Relaxed crystal structures

CaMg2Se3 (I4/mmm), relaxed in r2SCAN+rVV10:
{"group": "I4/mmm", "cell": {"a": 3.997, "c": 16.721}, "sites": [["Ca", "2a", 0, 0, 0], ["Mg", "4e", 0, 0, 0.3318], ["Se", "4e", 0, 0, 0.1724], ["Se", "2b", 0, 0, 0.5]]}

Mg2Al2Se5 (P-3m1), relaxed in r2SCAN+rVV10:
{"group": "P-3m1", "cell": {"a": 3.873, "c": 16.034}, "sites": [["Se", "1a", 0, 0, 0], ["Mg", "2d", "1/3", "2/3", 0.099], ["Se", "2d", "2/3", "1/3", 0.1874], ["Al", "2d", "2/3", "1/3", 0.33], ["Se", "2d", "1/3", "2/3", 0.3956]]}

Mg2HfSe4 (Cmmm), relaxed in r2SCAN+rVV10:
{"group": "Cmmm", "cell": {"a": 7.722, "b": 10.944, "c": 3.808}, "sites": [["Hf", "2a", 0, 0, 0], ["Mg", "4f", 0.25, 0.25, 0.5], ["Se", "4h", 0.2442, 0, 0.5], ["Se", "4i", 0, 0.2452, 0]]}

Y2MgSe4 (C2/m), relaxed in r2SCAN+rVV10:
{"group": "I2/m", "cell": {"a": 7.117, "b": 4.041, "c": 13.4, "beta": 108.01}, "sites": [["Mg", "2a", 0, 0, 0], ["Y", "4i", 0.4982, 0, 0.2374], ["Se", "4i", 0.7793, 0, 0.1302], ["Se", "4i", 0.2655, 0, 0.3813]]}

Mg2ZrSe4 (Cmmm), relaxed in r2SCAN+rVV10:
{"group": "Cmmm", "cell": {"a": 7.716, "b": 10.969, "c": 3.827}, "sites": [["Zr", "2a", 0, 0, 0], ["Mg", "4f", 0.25, 0.25, 0.5], ["Se", "4h", 0.2464, 0, 0.5], ["Se", "4i", 0, 0.2469, 0]]}

MgAl2Se4 (P-3m1), relaxed in r2SCAN+rVV10:
{"group": "P-3m1", "cell": {"a": 3.877, "c": 12.885}, "sites": [["Mg", "1a", 0, 0, 0], ["Se", "2d", "1/3", "2/3", 0.1112], ["Al", "2d", "1/3", "2/3", 0.2885], ["Se", "2d", "2/3", "1/3", 0.37]]}
